Relaxed structures: amorphous Ge9Ga7Se46.2S37.8

A learned potential made each cell by melting and quenching, and set its density. DFT then relaxed only the atoms.

A cell of the glass (Ga6Ge7S30Se37), relaxed in r2SCAN-D3:
80
Lattice="13.3357 0 0 0 13.3357 0 0 0 13.3357" pbc="T T T"
Se 4.523 2.674 0.074
Se 11.461 1.782 0.166
S 6.112 12.477 0.314
Se 3.689 10.091 0.36
Ga 1.595 0.926 0.532
Ge 11.659 7.384 0.645
S 8.215 1.775 0.683
Ge 11.408 4.029 0.895
S 0.229 4.684 0.985
S 7.458 5.567 1.082
Ga 8.627 9.568 1.096
Ge 6.126 1.283 1.163
Se 2.183 8.374 1.157
Se 9.73 11.604 1.456
Se 2.891 2.501 1.792
Se 0.686 12.519 1.893
S 13.166 6.417 2.019
S 10.153 8.015 2.231
Se 6.553 9.151 2.218
Ge 8.948 6.084 2.59
S 10.432 4.416 2.865
Se 4.455 6.07 2.965
S 13.247 0.844 3.103
Se 3.178 8.088 3.247
Se 5.441 1.225 3.438
S 7.36 0.459 4.244
Ge 7.233 8.584 4.371
Se 0.15 9.755 4.383
Se 1.479 1.275 4.636
S 8.532 2.098 4.605
S 3.676 4.833 4.591
S 8.075 6.448 4.576
Se 8.842 10.214 5.086
S 0.228 7.784 5.402
S 4.574 10.513 5.402
Se 11.543 7.039 5.728
Se 5.396 8.481 5.879
Se 0.827 11.321 6.006
Se 12.809 4.057 6.128
Se 13.256 1.794 6.309
Se 4.969 5.034 6.422
Ge 7.85 2.661 6.675
S 5.359 11.852 6.708
S 5.615 2.972 6.848
Se 11.921 11.372 7.013
S 8.665 10.101 7.305
Se 9.065 4.584 7.358
Se 1.01 5.05 7.683
S 8.226 0.789 7.851
S 3.173 1.336 7.942
S 8.982 8.182 7.913
Se 11.118 7.626 8.012
S 2.939 9.253 8.11
Ga 4.053 11.263 8.515
Se 2.145 12.786 8.452
Se 11.775 13.049 8.511
Se 10.538 3.447 8.802
S 0.818 3.651 9.362
Se 2.82 2.721 9.608
S 12.967 10.175 9.909
Ge 8.111 1.199 10.056
Se 3.538 6.235 10.066
Se 2.76 8.458 10.136
Se 5.413 10.877 10.422
S 12.893 12.105 10.363
S 9.342 3.048 10.588
Se 5.898 1.723 10.724
S 7.134 5.672 10.805
Se 11.154 9.339 10.982
Se 9.043 12.615 11.024
Ga 5.266 12.91 11.532
Se 5.119 5.818 11.723
S 2.901 13.095 12.21
S 8.431 8.801 12.326
S 0.055 1.895 12.441
S 2.211 11.181 12.381
Se 10.74 5.73 12.52
Ga 8.203 6.611 12.572
Se 12.428 9.336 12.985
Ga 8.443 12.93 13.321

A cell of the glass (Ga6Ge7S30Se37), relaxed in r2SCAN-D3:
80
Lattice="13.3357 0 0 0 13.3357 0 0 0 13.3357" pbc="T T T"
Ga 0.11 8.124 0.226
S 0.139 12.07 0.177
Se 9.992 11.337 0.402
S 0.062 2.456 0.479
Ge 2.241 2.527 0.462
S 3.286 0.57 0.56
Se 4.714 6.454 0.595
Ge 9.163 5.188 0.666
Se 0.634 5.944 0.91
S 9.16 13.294 0.944
S 6.212 3.206 0.985
Se 8.078 9.944 0.964
S 6.648 11.486 1.561
Ge 1.727 12.667 1.561
Se 8.062 3.59 2.136
Se 10.124 6.778 2.15
Se 4.801 8.205 2.08
Ga 4.774 4.411 2.215
Se 12.933 9.309 2.226
S 3.041 11.021 2.194
S 2.604 3.596 2.463
Se 7.974 12.825 2.744
Ge 1.695 9.511 3.185
S 0.918 0.359 3.471
S 3.214 7.855 3.541
S 4.587 0.791 3.97
S 12.349 4.417 3.953
Se 10.348 5.383 4.029
Ga 2.626 1.897 4.053
Se 10.464 10.655 4.195
S 5.053 4.848 4.371
Se 0.512 5.926 4.367
S 10.335 0.871 4.536
Se 6.955 5.972 4.618
S 8.842 9.512 5.164
Ga 1.616 12.273 5.223
Se 4.071 12.418 5.219
Se 1.122 9.995 5.4
Se 7.076 10.808 5.436
S 8.798 1.739 5.576
Se 11.101 12.387 5.604
S 1.937 2.931 5.941
Se 6.478 7.36 6.424
Se 9.71 3.417 6.694
Se 0.474 6.196 6.787
Se 2.68 6.717 7.048
S 0.683 13.005 7.116
Ge 1.95 1.405 7.54
Se 7.465 11.521 7.646
Se 3.75 4.731 7.952
Se 4.033 0.341 8.114
S 6.894 5.995 8.155
S 10.8 9.827 8.518
Se 10.122 2.577 8.839
Se 6.704 9.703 8.94
Se 5.506 1.961 8.95
S 12.597 8.988 9.006
S 5.147 5.871 9.209
S 1.018 2.267 9.388
S 10.205 6.453 9.449
S 4.783 10.416 9.726
Se 11.605 12.768 9.897
S 8.423 3.346 10.013
Se 0.339 5.661 10.156
Se 10.067 11.007 10.247
Ge 12.026 7.308 10.441
Se 1.425 0.454 10.602
Ge 9.395 5.103 11.005
Se 5.564 1.394 11.221
S 6.722 12.862 11.346
S 11.077 0.78 11.533
Se 5.306 11.222 11.723
Se 3.301 7.358 11.862
Se 3.238 3.755 12.095
Ga 1.587 5.521 12.179
Se 7.742 6.125 12.35
Ga 13.177 0.716 12.416
S 11.51 8.254 12.359
Se 2.091 9.181 12.476
S 10.743 4.365 12.617

A cell of the glass (Ga6Ge7S31Se37), relaxed in r2SCAN-D3:
81
Lattice="13.3884 0 0 0 13.3884 0 0 0 13.3884" pbc="T T T"
Se 11.593 2.146 0.015
Ge 9.256 2.349 0.192
Se 0.134 5.567 0.386
Se 0.735 10.428 0.383
Se 5.157 11.033 0.443
Se 5.242 7.524 0.462
S 9.012 5.658 0.575
Se 8.228 0.315 0.749
Se 12.844 12.454 0.826
S 3.64 1.688 1.165
S 6.278 9.3 1.249
Se 8.838 3.92 1.946
S 11.879 8.289 2.032
Se 3.607 7.119 2.081
Se 3.689 11.714 2.154
Se 0.536 9.249 2.321
Se 12.993 4.655 2.431
Se 4.564 0.416 2.732
S 8.593 11.06 2.724
S 12.055 12.077 2.852
S 4.297 4.236 3.668
S 4.738 6.203 3.766
Se 12.931 0.369 4.006
Se 11.038 7.995 4.002
Se 1.026 5.668 4.056
S 8.64 1.075 4.176
Ge 9.267 9.632 4.3
Ge 8.213 12.319 4.549
Se 7.409 8.225 4.798
Se 2.436 4.055 4.936
Se 1.575 13.051 4.918
S 6.064 11.873 5.004
S 8.074 4.242 5.314
S 13.063 2.783 5.924
Se 11.187 3.86 5.919
S 9.621 11.198 5.895
Ge 7.751 2.125 5.985
Se 5.412 1.804 6.145
S 8.609 7.452 6.515
S 13.31 9.913 6.656
S 2.965 7.972 6.752
Ga 0.696 12.039 6.921
Se 5.754 12.988 6.882
Ge 7.772 5.466 7.154
S 4.661 8.926 7.404
Se 5.472 5.283 7.666
Se 8.769 1.384 7.948
S 12.412 13.142 7.908
Ga 13.359 1.769 7.98
Ge 1.278 8.856 8.003
S 2.167 2.069 8.128
Ga 10.213 3.277 8.112
S 2.651 11.909 8.295
Se 7.758 9.797 8.523
S 9.129 5.127 8.837
Ge 5.293 7.327 8.849
Se 11.328 7.863 9.151
Se 0.194 7.155 9.282
Ga 2.827 0.548 9.6
Se 12.112 3.081 9.625
Se 2.136 10.269 9.711
Se 11.285 10.086 9.826
S 6.925 11.429 9.812
S 4.997 1.183 9.913
Se 7.319 7.966 9.916
S 3.689 7.203 10.441
S 9.98 13.347 10.459
Se 2.242 4.171 10.895
Se 13.338 12.831 11.133
Ga 11.661 1.239 11.209
S 4.086 5.384 11.311
S 1.963 0.165 11.656
S 8.474 3.282 11.658
S 7.489 10.902 11.685
S 5.537 0.581 11.782
Se 11.177 9.448 12.124
Ga 8.978 12.532 12.236
Se 7.488 5.098 12.503
Se 1.433 3.695 12.984
Se 5.239 2.306 13.19
S 10.541 11.049 13.346

A cell of the glass (Ga6Ge7S30Se37), relaxed in r2SCAN-D3:
80
Lattice="13.3357 0 0 0 13.3357 0 0 0 13.3357" pbc="T T T"
Ga 1.008 7.857 0.125
S 12.139 8.313 0.144
Ge 12.089 10.533 0.062
S 9.937 11.227 0.096
Ge 7.155 8.359 0.25
S 6.331 0.81 0.308
S 1.038 5.548 0.301
S 2.834 11.59 0.322
S 7.162 2.634 0.589
Ga 4.008 9.677 1.029
Se 7.875 6.3 1.35
S 7.324 10.178 1.56
Se 9.035 2.344 1.771
Se 5.118 0.216 2.047
S 12.629 11.496 1.985
Ga 1.448 11.018 2.127
Se 3.572 2.034 2.184
Se 2.103 8.651 2.189
S 5.55 10.096 2.634
S 13.226 1.368 2.886
Se 0.342 3.521 2.869
S 3.696 5.461 3.114
S 6.733 6.684 3.231
Se 10.61 6.627 3.422
S 5.602 4.921 3.574
Ga 1.882 0.723 3.72
Se 8.67 3.348 3.81
S 2.433 11.929 3.931
Se 8.307 13.131 4.509
Ga 8.638 6.798 4.745
Ge 1.322 3.728 5.04
Se 2.507 5.806 4.967
Se 7.363 1.798 5.155
S 11.872 7.157 5.195
Se 10.52 0.108 5.267
S 8.699 9.024 5.3
S 2.477 1.929 5.545
Se 5.426 7.6 6.107
Se 1.95 9.393 6.051
Ge 10.704 8.809 6.17
S 12.029 10.62 6.212
S 4.857 11.952 6.295
S 8.394 5.247 6.355
Se 12.873 4.256 6.573
S 10.873 12.131 6.991
Ge 6.496 5.844 7.337
Se 1.836 7.561 7.522
Ge 3.287 10.798 7.472
Se 12.57 2.248 7.676
Se 5.304 3.784 7.698
S 5.46 13.308 7.653
Se 7.714 10.613 7.83
Ge 6.062 8.835 8.057
Se 10.227 8.251 8.493
S 1.817 12.057 8.585
Se 1.157 1.921 8.993
Se 11.961 6.793 8.968
S 0.39 8.124 9.098
S 4.298 9.667 9.095
Se 6.778 12.204 9.2
Se 6.76 6.989 9.386
Se 8.713 1.866 9.501
S 2.71 5.126 9.484
Se 9.32 4.121 9.561
S 4.535 4.216 9.711
Se 10.606 0.677 10.216
Se 1.191 3.764 10.399
S 2.813 12.385 10.362
Se 2.19 8.526 11.472
Se 9.15 10.569 11.505
S 12.909 11.386 11.549
Ga 1.762 10.917 11.733
S 9.265 4.536 11.783
Se 8.813 8.284 11.876
Se 11.254 5.02 12.402
Se 10.757 1.213 12.524
Se 12.346 2.827 12.739
Se 4.951 8.285 12.682
Se 3.109 4.82 13.191
Se 2.794 2.523 13.27

A cell of the glass (Ga4Ge8S30Se37), relaxed in r2SCAN-D3:
79
Lattice="13.2939 0 0 0 13.2939 0 0 0 13.2939" pbc="T T T"
Se 4.266 10.141 0.038
Se 11.441 8.727 0.348
S 8.577 2.549 0.505
Se 2.104 7.286 0.575
Se 11.989 2.352 0.966
S 2.157 12.771 1.008
Ge 4.512 3.167 1.208
Se 0.919 10.892 1.348
S 12.194 0.194 1.529
Se 6.084 4.944 1.542
Se 2.311 3.824 1.745
Ge 8.233 9.895 1.651
Ge 5.34 10.152 2.219
S 4.92 1.248 2.311
Se 6.69 8.206 2.308
Se 10.392 9.19 2.416
S 7.05 11.636 2.501
S 12.78 5.412 3.067
S 10.94 13.039 3.088
Ga 11.935 3.278 3.151
Ge 1.445 10.502 3.601
Se 3.232 1.429 3.733
Se 9.397 5.464 3.808
S 9.846 3.363 4.11
S 0.919 8.443 4.08
Se 3.861 10.461 4.202
Se 11.455 6.495 4.379
Se 0.176 2.145 4.586
Se 4.031 6.135 4.58
Ge 12.364 0.115 4.784
Se 9.147 10.555 4.981
Ga 2.959 8.196 5.123
S 0.767 11.935 5.196
S 2.305 5.096 5.505
Se 4.495 1.977 5.747
S 7.279 9.975 6.052
S 10.816 9.755 6.167
Se 6.817 5.67 6.254
Se 6.289 11.939 6.34
S 11.055 0.154 6.623
Se 2.953 0.741 7.129
Se 8.303 2.909 7.382
S 8.664 5.04 7.417
Se 12.699 6.38 7.354
Ga 1.935 6.136 7.507
Se 2.767 8.361 7.483
Ge 11.391 11.458 7.546
S 0.028 2.88 7.97
Se 5.459 5.094 8.059
Se 0.353 10.911 8.141
Se 7.427 12.874 8.071
Se 6.054 2.821 8.317
Se 11.994 4.531 8.543
Se 5.605 8.537 9.025
S 3.19 1.578 9.117
S 4.674 10.722 9.185
Ge 1.63 3.205 9.5
S 10.235 11.334 9.471
S 2.31 5.286 9.599
S 7.614 8.754 9.786
S 11.309 9.68 10.099
Se 6.099 11.977 10.06
S 13.177 10.444 10.304
Se 8.559 1.274 10.621
S 10.591 2.096 10.726
S 0.511 0.69 11.444
S 8.099 4.925 11.366
S 0.917 2.694 11.592
S 7.591 8.418 11.819
Ga 9.949 3.75 12.117
Se 2.333 12.902 12.134
Se 5.004 2.724 12.204
Se 8.139 10.447 12.626
Se 10.249 6.974 12.691
Se 8.305 0.56 12.851
Ge 6.917 3.902 12.886
S 11.532 5.109 12.941
Se 4.244 7.91 12.875
S 1.978 5.21 13.29

A cell of the glass (Ga6Ge7S30Se37), relaxed in r2SCAN-D3:
80
Lattice="13.3357 0 0 0 13.3357 0 0 0 13.3357" pbc="T T T"
S 11.66 12.311 0.023
Se 8.461 0.771 0.109
S 0.969 10.085 0.314
S 12.818 3.118 0.377
Se 3.147 10.234 0.52
Ge 0.688 1.285 0.795
Se 1.051 6.92 0.956
S 6.5 0.812 1.202
Se 2.391 4.971 1.493
S 4.301 5.899 1.54
S 7.162 9.114 1.78
Se 12.648 12.988 1.889
S 2.495 1.88 2.037
S 10.502 5.293 2.142
S 6.186 10.836 2.105
Ga 11.788 3.459 2.368
Se 3.331 13.233 2.441
S 9.114 9.229 2.512
S 10.31 1.741 3.289
S 7.329 6.284 3.345
Se 8.292 2.608 3.617
Ga 5.371 5.289 3.617
Ge 9.01 4.878 3.721
Se 12.538 9.169 3.993
Se 5.195 10.29 4.076
Se 13.293 3.113 4.197
S 9.184 12.041 4.287
Se 4.916 3.127 4.391
Se 3.739 7.008 4.366
Se 1.959 5.574 4.47
Se 0.636 10.927 4.548
Ge 9.082 9.838 4.694
Se 3.093 13.063 4.802
Se 5.269 12.307 5.227
Ga 11.411 2.273 5.333
S 10.981 8.989 5.565
Se 10.061 5.301 5.836
Ge 3.244 3.935 5.853
Se 8.877 13.03 6.234
S 7.556 9.323 6.304
S 1.403 9.768 6.424
Se 12.482 0.372 6.632
S 9.978 3.283 6.716
S 2.155 2.36 6.946
S 0.105 5.038 7.16
S 3.965 5.192 7.506
Se 10.771 12.377 7.461
S 2.72 10.713 7.58
Se 13.037 7.097 7.806
S 8.645 9.844 7.971
Ga 3.126 3.488 8.743
S 7.352 4.85 8.658
Se 9.649 8.057 8.84
Se 1.743 12.224 8.926
Se 13.07 1.653 8.972
Se 4.923 7.773 9.148
Ge 13.053 4.12 9.152
S 1.391 7.461 9.207
S 8.454 1.647 9.457
Se 4.741 1.871 9.509
Ge 6.752 2.971 9.687
Se 13.253 11.112 9.915
S 11.193 4.866 9.983
Ge 6.683 6.446 10.055
Ga 10.005 2.987 10.459
Se 1.61 4.007 10.53
Se 11.565 1.078 10.582
Se 5.119 9.615 10.583
Se 8.531 7.695 10.855
Se 0.486 8.173 11.062
Se 6.003 12.503 11.58
S 5.832 5.5 11.934
Se 1.654 0.372 12.202
Se 6.944 3.576 12.171
S 9.083 4.02 12.334
Ga 0.281 11.769 12.258
S 13.186 6.541 12.527
Se 4.304 8.634 12.627
Se 7.919 11.919 12.719
S 5.165 0.771 13.052
